Relaxed structures from a DFT study of HCHO adsorbed on Pt(111)

They can include metastable forms and reference structures, such as a clean host or a free molecule. Learned potentials proposed many of the starting structures, and made any amorphous part.

A slab (CH2OPt76), relaxed in rev-vdW-DF2 with the first 38 atoms held:
80
Lattice="12.1874 0 0 -6.0937 10.5546 0 0 0 25" pbc="T T F"
Pt 0 0 6
Pt 4.811 0.555 6
Pt 9.622 1.111 6
Pt 2.245 1.667 6
Pt 7.056 2.222 6
Pt -0.321 2.777 6
Pt 4.49 3.333 6
Pt 9.301 3.889 6
Pt 1.924 4.444 6
Pt 6.735 5 6
Pt -0.641 5.555 6
Pt 4.169 6.111 6
Pt -3.207 6.666 6
Pt 1.604 7.222 6
Pt 6.414 7.777 6
Pt -0.962 8.333 6
Pt 3.849 8.888 6
Pt -3.528 9.444 6
Pt 1.283 9.999 6
Pt 3.207 0.37 8.283
Pt 8.018 0.926 8.283
Pt 0.641 1.481 8.283
Pt 5.452 2.037 8.283
Pt 10.263 2.592 8.283
Pt 2.886 3.148 8.283
Pt 7.697 3.703 8.283
Pt 0.321 4.259 8.283
Pt 5.132 4.814 8.283
Pt -2.245 5.37 8.283
Pt 2.566 5.925 8.283
Pt 7.377 6.481 8.283
Pt 0 7.036 8.283
Pt 4.811 7.592 8.283
Pt -2.566 8.147 8.283
Pt 2.245 8.703 8.283
Pt -5.132 9.258 8.283
Pt -0.321 9.814 8.283
Pt 4.49 10.369 8.283
Pt 6.436 0.764 10.531
Pt 11.254 1.31 10.537
Pt 3.856 1.881 10.531
Pt 8.679 2.43 10.534
Pt 1.293 2.978 10.536
Pt 6.108 3.545 10.536
Pt -1.269 4.09 10.538
Pt 3.533 4.657 10.537
Pt 0.969 5.766 10.534
Pt 5.782 6.316 10.538
Pt 3.208 7.435 10.537
Pt 5.467 9.093 10.537
Pt -1.913 9.647 10.538
Pt 2.9 10.201 10.532
Pt 1.643 0.169 10.604
Pt 8.358 5.215 10.56
Pt -1.605 6.869 10.563
Pt -4.149 7.969 10.562
Pt 0.612 8.536 10.605
Pt 4.866 0.677 12.792
Pt 9.665 1.168 12.833
Pt 2.273 1.78 12.847
Pt 7.097 2.291 12.832
Pt -0.289 2.835 12.841
Pt 4.52 3.416 12.835
Pt 9.335 3.92 12.838
Pt 1.957 4.51 12.837
Pt 6.749 5.049 12.837
Pt -0.595 5.597 12.812
Pt 4.191 6.176 12.834
Pt 1.658 7.271 12.848
Pt 6.421 7.838 12.812
Pt 3.878 8.953 12.84
Pt 1.356 10.091 12.845
Pt 0.01 0.07 12.851
Pt -3.21 6.639 12.914
Pt -0.862 8.442 12.877
Pt -3.513 9.588 12.877
O -2.322 8.701 14.501
C -2.858 7.453 14.786
H -2.128 6.812 15.304
H -3.826 7.541 15.302

A slab (CH2OPt76), relaxed in rev-vdW-DF2 with the first 38 atoms held:
80
Lattice="12.1874 0 0 -6.0937 10.5546 0 0 0 25" pbc="T T F"
Pt 0 0 6
Pt 4.811 0.555 6
Pt 9.622 1.111 6
Pt 2.245 1.667 6
Pt 7.056 2.222 6
Pt -0.321 2.777 6
Pt 4.49 3.333 6
Pt 9.301 3.889 6
Pt 1.924 4.444 6
Pt 6.735 5 6
Pt -0.641 5.555 6
Pt 4.169 6.111 6
Pt -3.207 6.666 6
Pt 1.604 7.222 6
Pt 6.414 7.777 6
Pt -0.962 8.333 6
Pt 3.849 8.888 6
Pt -3.528 9.444 6
Pt 1.283 9.999 6
Pt 3.207 0.37 8.283
Pt 8.018 0.926 8.283
Pt 0.641 1.481 8.283
Pt 5.452 2.037 8.283
Pt 10.263 2.592 8.283
Pt 2.886 3.148 8.283
Pt 7.697 3.703 8.283
Pt 0.321 4.259 8.283
Pt 5.132 4.814 8.283
Pt -2.245 5.37 8.283
Pt 2.566 5.925 8.283
Pt 7.377 6.481 8.283
Pt 0 7.036 8.283
Pt 4.811 7.592 8.283
Pt -2.566 8.147 8.283
Pt 2.245 8.703 8.283
Pt -5.132 9.258 8.283
Pt -0.321 9.814 8.283
Pt 4.49 10.369 8.283
Pt 6.413 0.749 10.539
Pt 11.227 1.293 10.531
Pt 8.664 2.413 10.539
Pt 6.106 3.529 10.527
Pt -1.278 4.082 10.531
Pt 8.351 5.2 10.536
Pt 5.787 6.307 10.536
Pt -1.587 6.859 10.536
Pt 3.214 7.413 10.539
Pt -4.156 7.984 10.54
Pt 0.647 8.515 10.535
Pt 5.463 9.083 10.538
Pt -1.918 9.64 10.543
Pt 2.887 10.187 10.539
Pt 1.62 0.216 10.575
Pt 3.841 1.861 10.564
Pt 1.291 2.958 10.551
Pt 3.527 4.635 10.562
Pt 0.994 5.71 10.605
Pt 0.014 0.025 12.834
Pt 4.835 0.579 12.837
Pt 9.625 1.134 12.832
Pt 7.082 2.243 12.835
Pt -0.354 2.793 12.791
Pt 4.564 3.361 12.799
Pt 9.304 3.923 12.832
Pt 6.765 5.036 12.833
Pt -0.651 5.593 12.835
Pt 4.205 6.156 12.818
Pt -3.192 6.702 12.835
Pt 1.619 7.274 12.836
Pt 6.441 7.814 12.832
Pt -0.948 8.365 12.835
Pt 3.867 8.917 12.835
Pt -3.509 9.479 12.845
Pt 1.3 10.027 12.834
Pt 1.926 4.478 12.93
Pt 2.258 1.705 12.981
O 2.267 3.861 14.85
C 2.15 2.52 14.938
H 1.153 2.168 15.269
H 2.995 2.05 15.475

A slab (CH2OPt76), relaxed in rev-vdW-DF2 with the first 38 atoms held:
80
Lattice="12.1874 0 0 -6.0937 10.5546 0 0 0 25" pbc="T T F"
Pt 0 0 6
Pt 4.811 0.555 6
Pt 9.622 1.111 6
Pt 2.245 1.667 6
Pt 7.056 2.222 6
Pt -0.321 2.777 6
Pt 4.49 3.333 6
Pt 9.301 3.889 6
Pt 1.924 4.444 6
Pt 6.735 5 6
Pt -0.641 5.555 6
Pt 4.169 6.111 6
Pt -3.207 6.666 6
Pt 1.604 7.222 6
Pt 6.414 7.777 6
Pt -0.962 8.333 6
Pt 3.849 8.888 6
Pt -3.528 9.444 6
Pt 1.283 9.999 6
Pt 3.207 0.37 8.283
Pt 8.018 0.926 8.283
Pt 0.641 1.481 8.283
Pt 5.452 2.037 8.283
Pt 10.263 2.592 8.283
Pt 2.886 3.148 8.283
Pt 7.697 3.703 8.283
Pt 0.321 4.259 8.283
Pt 5.132 4.814 8.283
Pt -2.245 5.37 8.283
Pt 2.566 5.925 8.283
Pt 7.377 6.481 8.283
Pt 0 7.036 8.283
Pt 4.811 7.592 8.283
Pt -2.566 8.147 8.283
Pt 2.245 8.703 8.283
Pt -5.132 9.258 8.283
Pt -0.321 9.814 8.283
Pt 4.49 10.369 8.283
Pt 1.606 0.182 10.543
Pt 6.416 0.742 10.544
Pt 11.226 1.295 10.543
Pt 3.848 1.847 10.536
Pt 8.661 2.408 10.542
Pt 1.287 2.957 10.537
Pt 6.097 3.516 10.542
Pt -1.279 4.072 10.543
Pt 8.344 5.186 10.535
Pt 0.965 5.739 10.542
Pt -1.598 6.851 10.542
Pt -4.163 7.959 10.537
Pt 0.646 8.519 10.537
Pt 5.455 9.074 10.542
Pt -1.92 9.628 10.542
Pt 2.886 10.184 10.536
Pt 3.535 4.635 10.562
Pt 5.766 6.295 10.564
Pt 3.218 7.397 10.565
Pt 0.011 0.017 12.839
Pt 4.819 0.561 12.839
Pt 9.63 1.127 12.838
Pt 2.253 1.677 12.838
Pt 7.068 2.228 12.842
Pt -0.316 2.788 12.837
Pt 4.506 3.318 12.828
Pt 9.312 3.898 12.837
Pt 1.914 4.443 12.826
Pt 6.764 4.998 12.826
Pt -0.639 5.566 12.84
Pt -3.197 6.676 12.837
Pt 1.588 7.239 12.83
Pt 6.439 7.804 12.826
Pt -0.958 8.346 12.838
Pt 3.855 8.925 12.827
Pt -3.515 9.455 12.837
Pt 1.29 10.011 12.837
Pt 4.175 6.13 12.899
O 4.174 6.134 15.162
H 4.497 4.131 15.367
C 4.34 5.127 15.836
H 4.331 5.214 16.94
